Relaxed surfaces of Er2RhAl4Ge2 (I4/mmm)

Miller indices refer to the conventional cell with roughly a = 4.2 Å, c = 19.6 Å. A slab's termination, or an adsorbate's site, needn't be the most stable one. Unless it was free, the lattice is the bulk crystal's, which may come from another functional.

A (001) slab with Cl added as an adsorbate (16 Al, 1 Cl, 8 Er, 8 Ge and 4 Rh atoms), relaxed in RPBE with the first 20 atoms held:
37
Lattice="8.4277 0 0 0 8.4277 0 0 0 22.5936" pbc="T T F"
Er 0 0 6.537
Er 4.214 0 6.537
Er 0 4.214 6.537
Er 4.214 4.214 6.537
Ge 2.107 2.107 6.683
Ge 6.321 2.107 6.683
Ge 2.107 6.321 6.683
Ge 6.321 6.321 6.683
Al 2.107 0 8.681
Al 6.321 0 8.681
Al 0 2.107 8.681
Al 4.214 2.107 8.681
Al 2.107 4.214 8.681
Al 6.321 4.214 8.681
Al 0 6.321 8.681
Al 4.214 6.321 8.681
Rh 0 0 10.047
Rh 4.214 0 10.047
Rh 0 4.214 10.047
Rh 4.214 4.214 10.047
Al 6.3 0.003 11.427
Al 0.004 2.104 11.395
Al 4.211 2.086 11.428
Al 2.111 4.216 11.395
Al 6.318 4.211 11.394
Al 4.217 6.341 11.427
Al 8.425 6.324 11.395
Al 2.128 8.425 11.428
Ge 2.096 2.116 13.337
Ge 6.332 2.118 13.334
Ge 2.098 6.312 13.34
Ge 6.331 6.309 13.336
Er -0.001 4.214 13.53
Er 8.426 0 13.56
Er 4.215 4.213 13.56
Er 4.215 0.001 13.885
Cl 4.261 0.026 16.361

A (001) slab with Cl added as an adsorbate (16 Al, 1 Cl, 8 Er, 8 Ge and 4 Rh atoms), relaxed in RPBE with the first 20 atoms held:
37
Lattice="8.4277 0 0 0 8.4277 0 0 0 22.5936" pbc="T T F"
Er 0 0 6.537
Er 4.214 0 6.537
Er 0 4.214 6.537
Er 4.214 4.214 6.537
Ge 2.107 2.107 6.683
Ge 6.321 2.107 6.683
Ge 2.107 6.321 6.683
Ge 6.321 6.321 6.683
Al 2.107 0 8.681
Al 6.321 0 8.681
Al 0 2.107 8.681
Al 4.214 2.107 8.681
Al 2.107 4.214 8.681
Al 6.321 4.214 8.681
Al 0 6.321 8.681
Al 4.214 6.321 8.681
Rh 0 0 10.047
Rh 4.214 0 10.047
Rh 0 4.214 10.047
Rh 4.214 4.214 10.047
Al 2.107 0 11.407
Al 4.224 2.091 11.407
Al 8.418 2.091 11.407
Al 2.107 4.214 11.367
Al 6.321 4.214 11.392
Al 4.224 6.336 11.407
Al 8.418 6.336 11.407
Al 6.321 0 11.472
Ge 2.107 2.213 13.23
Ge 2.107 6.215 13.23
Ge 6.321 2.055 13.424
Ge 6.321 6.372 13.424
Er 4.221 4.214 13.53
Er 8.421 4.214 13.53
Er 0.184 0 13.762
Er 4.03 0 13.762
Cl 2.107 0 15.811

A (001) slab with OH added as an adsorbate (16 Al, 8 Er, 8 Ge, 1 H, 1 O and 4 Rh atoms), relaxed in RPBE with the first 20 atoms held:
38
Lattice="8.4277 0 0 0 8.4277 0 0 0 22.5936" pbc="T T F"
Er 0 0 6.537
Er 4.214 0 6.537
Er 0 4.214 6.537
Er 4.214 4.214 6.537
Ge 2.107 2.107 6.683
Ge 6.321 2.107 6.683
Ge 2.107 6.321 6.683
Ge 6.321 6.321 6.683
Al 2.107 0 8.681
Al 6.321 0 8.681
Al 0 2.107 8.681
Al 4.214 2.107 8.681
Al 2.107 4.214 8.681
Al 6.321 4.214 8.681
Al 0 6.321 8.681
Al 4.214 6.321 8.681
Rh 0 0 10.047
Rh 4.214 0 10.047
Rh 0 4.214 10.047
Rh 4.214 4.214 10.047
Al 2.08 0 11.43
Al 6.348 0 11.43
Al 0 2.08 11.43
Al 4.214 2.103 11.388
Al 2.103 4.214 11.388
Al 6.325 4.214 11.388
Al 0 6.348 11.43
Al 4.214 6.325 11.388
Ge 2.118 2.118 13.336
Ge 6.31 2.117 13.336
Ge 2.117 6.311 13.338
Ge 6.311 6.311 13.338
Er 4.214 0 13.542
Er 0 4.214 13.542
Er 4.214 4.214 13.514
Er 0 0.002 13.959
O 0.004 0.022 15.965
H 8.422 0.025 16.926

A (001) slab with OH added as an adsorbate (16 Al, 8 Er, 8 Ge, 1 H, 1 O and 4 Rh atoms), relaxed in RPBE with the first 20 atoms held:
38
Lattice="8.4277 0 0 0 8.4277 0 0 0 22.5936" pbc="T T F"
Er 0 0 6.537
Er 4.214 0 6.537
Er 0 4.214 6.537
Er 4.214 4.214 6.537
Ge 2.107 2.107 6.683
Ge 6.321 2.107 6.683
Ge 2.107 6.321 6.683
Ge 6.321 6.321 6.683
Al 2.107 0 8.681
Al 6.321 0 8.681
Al 0 2.107 8.681
Al 4.214 2.107 8.681
Al 2.107 4.214 8.681
Al 6.321 4.214 8.681
Al 0 6.321 8.681
Al 4.214 6.321 8.681
Rh 0 0 10.047
Rh 4.214 0 10.047
Rh 0 4.214 10.047
Rh 4.214 4.214 10.047
Al 0.001 2.107 11.392
Al 4.215 2.107 11.36
Al 2.088 4.24 11.41
Al 6.342 4.249 11.411
Al 4.21 6.321 11.39
Al 2.088 8.402 11.41
Al 6.342 8.393 11.411
Al 0.006 6.321 11.496
Ge 2.243 2.107 13.207
Ge 6.181 2.107 13.202
Ge 2.045 6.321 13.435
Ge 6.398 6.321 13.447
Er 4.216 4.242 13.528
Er 4.216 8.4 13.528
Er 0.018 0.304 13.809
Er 0.018 3.91 13.809
O 8.397 2.107 15.308
H 7.559 2.107 15.807

A (001) slab (16 Al, 8 Er, 8 Ge and 4 Rh atoms), relaxed in RPBE with the first 20 atoms held:
36
Lattice="8.4277 0 0 0 8.4277 0 0 0 22.5936" pbc="T T F"
Er 0 0 6.537
Er 4.214 0 6.537
Er 0 4.214 6.537
Er 4.214 4.214 6.537
Ge 2.107 2.107 6.683
Ge 6.321 2.107 6.683
Ge 2.107 6.321 6.683
Ge 6.321 6.321 6.683
Al 2.107 0 8.681
Al 6.321 0 8.681
Al 0 2.107 8.681
Al 4.214 2.107 8.681
Al 2.107 4.214 8.681
Al 6.321 4.214 8.681
Al 0 6.321 8.681
Al 4.214 6.321 8.681
Rh 0 0 10.047
Rh 4.214 0 10.047
Rh 0 4.214 10.047
Rh 4.214 4.214 10.047
Al 2.107 0 11.407
Al 6.321 0 11.407
Al 0 2.107 11.407
Al 4.214 2.107 11.407
Al 2.107 4.214 11.407
Al 6.321 4.214 11.407
Al 0 6.321 11.407
Al 4.214 6.321 11.407
Ge 2.107 2.107 13.407
Ge 6.321 2.107 13.407
Ge 2.107 6.321 13.407
Ge 6.321 6.321 13.407
Er 0 0 13.54
Er 4.214 0 13.54
Er 0 4.214 13.54
Er 4.214 4.214 13.539
